Relaxed structures: Fddd Sc2S3(001) on Fm-3m Mg2Ge(110)

3 cells of Sc2S3(001) on 4 of Mg2Ge(110), with [110] along [001]; the film is strained by −0.2% and −0.8% in the plane and +0.5% along its normal. The learned potential PET-MAD placed the film on the substrate, for up to three pairs of terminations. DFT then relaxed up to 6 Å on each side of the interface, with the rest of the substrate held and the rest of the film rigid, and the same atoms of each slab alone.

The interface (40 Ge, 80 Mg, 72 S and 48 Sc atoms), relaxed in r2SCAN+rVV10:
240
Lattice="0 6.3425 0 -17.9393 0 0 0 0 56" pbc="T T F"
Ge -15.696 3.172 6.595
Ge -11.211 3.172 6.595
Ge -6.726 3.172 6.595
Ge -2.241 3.172 6.595
Mg -13.454 1.714 6.688
Mg -8.969 1.714 6.688
Mg -4.484 1.714 6.688
Mg 0.001 1.714 6.688
Mg -13.454 4.628 6.69
Mg -8.969 4.628 6.69
Mg -4.484 4.628 6.69
Mg 0.001 4.628 6.69
Ge -13.454 0 8.81
Ge -8.97 0 8.81
Ge -4.485 0 8.81
Ge 0 0 8.81
Mg -15.696 1.612 8.842
Mg -11.212 1.612 8.842
Mg -6.727 1.612 8.842
Mg -2.242 1.612 8.842
Mg -15.695 4.731 8.841
Mg -11.211 4.731 8.841
Mg -6.726 4.731 8.841
Mg -2.241 4.731 8.841
Mg -13.454 1.586 11.108
Mg -8.97 1.586 11.108
Mg -4.485 1.586 11.108
Mg 0 1.586 11.108
Ge -15.697 3.171 11.108
Ge -11.212 3.171 11.108
Ge -6.727 3.171 11.108
Ge -2.242 3.171 11.108
Mg -13.454 4.757 11.108
Mg -8.97 4.757 11.108
Mg -4.485 4.757 11.108
Mg 0 4.757 11.108
Ge -13.454 0 13.351
Ge -8.97 0 13.351
Ge -4.485 0 13.351
Ge 0 0 13.351
Mg -15.697 1.586 13.351
Mg -11.212 1.586 13.351
Mg -6.727 1.586 13.351
Mg -2.242 1.586 13.351
Mg -15.697 4.757 13.351
Mg -11.212 4.757 13.351
Mg -6.727 4.757 13.351
Mg -2.242 4.757 13.351
Mg -13.454 1.586 15.593
Mg -8.97 1.586 15.593
Mg -4.485 1.586 15.593
Mg 0 1.586 15.593
Ge -15.697 3.171 15.593
Ge -11.212 3.171 15.593
Ge -6.727 3.171 15.593
Ge -2.242 3.171 15.593
Mg -13.454 4.757 15.593
Mg -8.97 4.757 15.593
Mg -4.485 4.757 15.593
Mg 0 4.757 15.593
Ge -13.454 0 17.835
Ge -8.97 0 17.835
Ge -4.485 0 17.835
Ge 0 0 17.835
Mg -15.697 1.586 17.835
Mg -11.212 1.586 17.835
Mg -6.727 1.586 17.835
Mg -2.242 1.586 17.835
Mg -15.697 4.757 17.835
Mg -11.212 4.757 17.835
Mg -6.727 4.757 17.835
Mg -2.242 4.757 17.835
Mg -13.454 1.586 20.078
Mg -8.97 1.586 20.078
Mg -4.485 1.586 20.078
Mg 0 1.586 20.078
Ge -15.697 3.171 20.078
Ge -11.212 3.171 20.078
Ge -6.727 3.171 20.078
Ge -2.242 3.171 20.078
Mg -13.454 4.757 20.078
Mg -8.97 4.757 20.078
Mg -4.485 4.757 20.078
Mg 0 4.757 20.078
Mg -11.227 1.583 22.333
Mg -6.734 1.555 22.302
Mg -2.24 1.56 22.323
Mg -2.247 4.735 22.334
Mg -11.234 4.756 22.334
Mg -6.738 4.76 22.304
Ge -13.473 6.332 22.311
Ge -8.982 6.337 22.279
Ge -4.495 6.322 22.266
Ge 0 6.326 22.309
Mg -15.716 1.568 22.369
Mg -15.701 4.747 22.368
Mg -8.99 1.508 24.543
Mg -4.486 1.607 24.49
Mg -13.449 1.651 24.537
Mg -0.043 4.621 24.526
Mg -8.987 4.669 24.486
Mg -4.508 4.783 24.52
Mg -0.058 1.46 24.63
Ge -6.745 3.143 24.568
Ge -2.272 3.099 24.59
Ge -11.216 3.191 24.612
Mg -13.443 4.808 24.621
Ge -15.718 3.13 24.764
Ge -4.492 0.128 26.658
Ge -13.415 0.169 26.692
Mg -6.836 1.427 26.723
Ge -9.012 6.126 26.682
Ge -0.115 6.069 26.698
Mg -11.082 1.511 26.764
Mg -2.46 4.721 26.756
Mg -6.629 4.803 26.781
Mg -15.934 1.422 27.014
Mg -2.258 1.532 27.016
Mg -11.255 4.697 27.045
Mg -15.535 4.817 26.995
S -11.408 2.866 28.979
S -2.164 3.29 28.961
S -8.176 1.07 29.23
S -5.436 5.019 29.236
Sc -12.98 0.787 29.286
Sc -0.599 5.352 29.286
S -17.042 1.136 29.416
S -14.482 5.003 29.399
Sc -6.803 3.044 29.582
S -11.339 6.189 30.904
S -2.257 6.268 30.901
Sc -9.77 1.948 30.994
Sc -0.783 2.075 30.99
Sc -12.813 4.043 30.988
Sc -3.831 4.155 30.99
Sc -6.807 6.22 31.031
S -14.249 1.925 31.094
S -5.25 1.995 31.128
S -8.355 4.102 31.126
S -17.284 4.196 31.094
Sc -15.768 6.231 31.211
S -8.272 0.947 32.836
S -11.322 3 32.771
S -2.283 3.109 32.767
S -5.337 5.147 32.829
Sc -12.749 0.911 32.914
S -17.364 0.966 32.864
S -14.178 5.143 32.861
Sc -0.854 5.198 32.912
Sc -6.806 3.047 32.971
Sc -0.823 1.994 34.707
Sc -12.782 4.108 34.707
Sc -6.802 6.223 34.707
S -14.217 1.995 34.764
S -5.367 1.993 34.763
S -17.327 4.107 34.763
S -8.237 4.109 34.764
S -11.347 6.221 34.763
S -2.257 6.223 34.764
Sc -3.814 0.936 36.512
Sc -15.774 3.05 36.512
Sc -9.794 5.165 36.512
Sc -12.782 0.938 36.608
S -8.254 0.905 36.56
S -17.311 0.968 36.56
S -2.274 3.019 36.56
S -11.332 3.082 36.56
Sc -6.802 3.052 36.608
S -14.233 5.133 36.56
S -5.352 5.196 36.56
Sc -0.822 5.166 36.608
S -5.289 1.937 38.358
Sc -0.823 1.995 38.413
S -14.298 2.054 38.355
S -17.248 4.052 38.358
Sc -12.783 4.109 38.413
S -8.318 4.168 38.355
S -11.269 6.166 38.358
Sc -6.803 6.223 38.413
S -2.338 6.282 38.355
Sc -3.814 0.936 40.246
Sc -15.773 3.05 40.246
Sc -9.794 5.164 40.246
S -8.277 0.878 40.304
S -17.289 0.997 40.303
S -2.298 2.993 40.304
S -11.309 3.111 40.303
S -14.257 5.107 40.304
S -5.33 5.225 40.303
Sc -9.793 1.993 42.05
Sc -3.813 4.107 42.05
Sc -15.773 6.221 42.05
S -14.322 2.024 42.099
S -5.264 1.961 42.1
Sc -0.825 1.992 42.149
S -17.223 4.075 42.1
Sc -12.784 4.106 42.149
S -8.342 4.138 42.099
S -11.243 6.189 42.1
Sc -6.805 6.22 42.149
S -2.362 6.252 42.099
S -17.209 0.937 43.897
S -8.359 0.936 43.895
S -11.229 3.051 43.897
S -2.379 3.05 43.895
S -14.339 5.164 43.895
S -5.249 5.166 43.897
Sc -3.813 0.935 43.953
Sc -15.772 3.049 43.953
Sc -9.793 5.163 43.953
Sc -9.794 1.994 45.723
Sc -3.814 4.108 45.723
Sc -15.774 6.222 45.723
S -14.335 1.976 45.833
S -5.251 2.014 45.831
S -17.211 4.128 45.831
S -8.355 4.09 45.833
S -11.231 6.242 45.831
S -2.376 6.204 45.833
S -17.279 0.929 47.576
S -8.295 0.947 47.577
S -11.3 3.043 47.576
S -2.315 3.061 47.577
S -14.274 5.175 47.577
S -5.32 5.157 47.576
Sc -12.788 0.938 47.673
Sc -3.816 0.941 47.701
Sc -15.776 3.055 47.701
Sc -6.808 3.052 47.673
Sc -9.796 5.169 47.701
Sc -0.829 5.166 47.673
Sc -9.798 1.997 49.189
Sc -3.818 4.111 49.189
Sc -15.778 6.225 49.189
S -11.207 0.019 49.454
S -14.368 1.854 49.457
S -5.228 2.133 49.454
S -8.388 3.968 49.457
S -17.187 4.247 49.454
S -2.408 6.082 49.457

The strained slab of Fddd Sc2S3(001) alone (72 S and 48 Sc atoms), relaxed in r2SCAN+rVV10:
120
Lattice="0 6.3425 0 -17.9393 0 0 0 0 33.6" pbc="T T F"
S -17.391 0.735 6.674
S -8.257 1.017 6.678
S -11.412 2.85 6.675
S -2.279 3.129 6.677
S -5.432 4.964 6.674
S -14.238 5.245 6.676
Sc -12.826 0.879 6.942
Sc -6.845 2.994 6.942
Sc -0.865 5.107 6.943
Sc -0.862 1.935 8.429
Sc -12.824 4.051 8.429
Sc -6.843 6.164 8.43
Sc -9.835 1.932 8.454
Sc -3.855 4.047 8.454
Sc -15.815 6.16 8.457
S -14.327 1.925 8.555
S -5.342 1.943 8.554
S -8.348 4.038 8.555
S -17.302 4.056 8.554
S -11.323 6.172 8.554
S -2.368 6.152 8.555
S -17.364 0.858 10.296
S -8.277 0.895 10.296
S -11.386 2.974 10.295
S -2.297 3.009 10.296
S -14.257 5.124 10.297
S -5.405 5.088 10.296
Sc -12.822 0.878 10.407
Sc -6.842 2.991 10.407
Sc -0.863 5.104 10.407
S -14.255 1.933 12.234
S -5.406 1.931 12.233
Sc -0.861 1.932 12.176
S -17.365 4.045 12.233
Sc -12.82 4.046 12.176
S -8.275 4.047 12.234
S -11.386 6.159 12.233
Sc -6.84 6.161 12.176
S -2.296 6.162 12.234
S -8.292 0.843 14.03
S -17.35 0.906 14.03
Sc -3.853 0.874 13.981
Sc -15.812 2.989 13.981
S -11.37 3.02 14.03
S -2.312 2.957 14.03
S -14.271 5.071 14.03
Sc -9.832 5.103 13.981
S -5.39 5.134 14.03
Sc -12.82 0.876 14.078
Sc -6.84 2.99 14.078
Sc -0.86 5.104 14.078
S -5.327 1.876 15.827
S -14.336 1.992 15.825
S -17.287 3.99 15.827
S -8.357 4.106 15.825
S -11.307 6.104 15.827
S -2.377 6.22 15.825
Sc -0.862 1.933 15.883
Sc -12.821 4.047 15.883
Sc -6.841 6.161 15.883
Sc -3.852 0.874 17.715
Sc -15.812 2.988 17.715
Sc -9.832 5.102 17.715
S -8.316 0.817 17.773
S -17.328 0.935 17.773
S -2.336 2.931 17.773
S -11.348 3.049 17.773
S -14.295 5.045 17.773
S -5.368 5.163 17.773
Sc -9.831 1.931 19.52
Sc -3.852 4.045 19.52
Sc -15.811 6.16 19.52
S -5.302 1.899 19.57
Sc -0.863 1.93 19.619
S -14.36 1.962 19.568
S -17.261 4.013 19.57
Sc -12.823 4.044 19.619
S -8.38 4.076 19.568
S -11.282 6.128 19.57
Sc -6.843 6.159 19.619
S -2.401 6.19 19.568
S -17.247 0.876 21.366
S -8.397 0.874 21.364
Sc -3.851 0.873 21.422
Sc -15.811 2.987 21.422
S -11.267 2.99 21.366
S -2.417 2.988 21.364
S -14.377 5.102 21.364
Sc -9.831 5.101 21.422
S -5.287 5.104 21.366
Sc -9.832 1.932 23.192
Sc -3.852 4.046 23.192
Sc -15.812 6.16 23.192
S -14.373 1.914 23.302
S -5.29 1.952 23.301
S -8.394 4.028 23.302
S -17.249 4.066 23.301
S -2.414 6.143 23.302
S -11.269 6.18 23.301
S -17.318 0.867 25.046
S -8.333 0.885 25.047
S -11.338 2.982 25.046
S -2.353 2.999 25.047
S -14.313 5.114 25.047
S -5.358 5.096 25.046
Sc -12.826 0.876 25.143
Sc -6.846 2.99 25.143
Sc -0.867 5.104 25.143
Sc -3.854 0.879 25.17
Sc -15.814 2.993 25.17
Sc -9.834 5.107 25.17
Sc -9.836 1.935 26.658
Sc -3.857 4.049 26.658
Sc -15.816 6.163 26.658
S -14.406 1.792 26.926
S -5.266 2.071 26.924
S -8.426 3.906 26.926
S -17.225 4.185 26.924
S -2.447 6.02 26.926
S -11.245 6.299 26.924
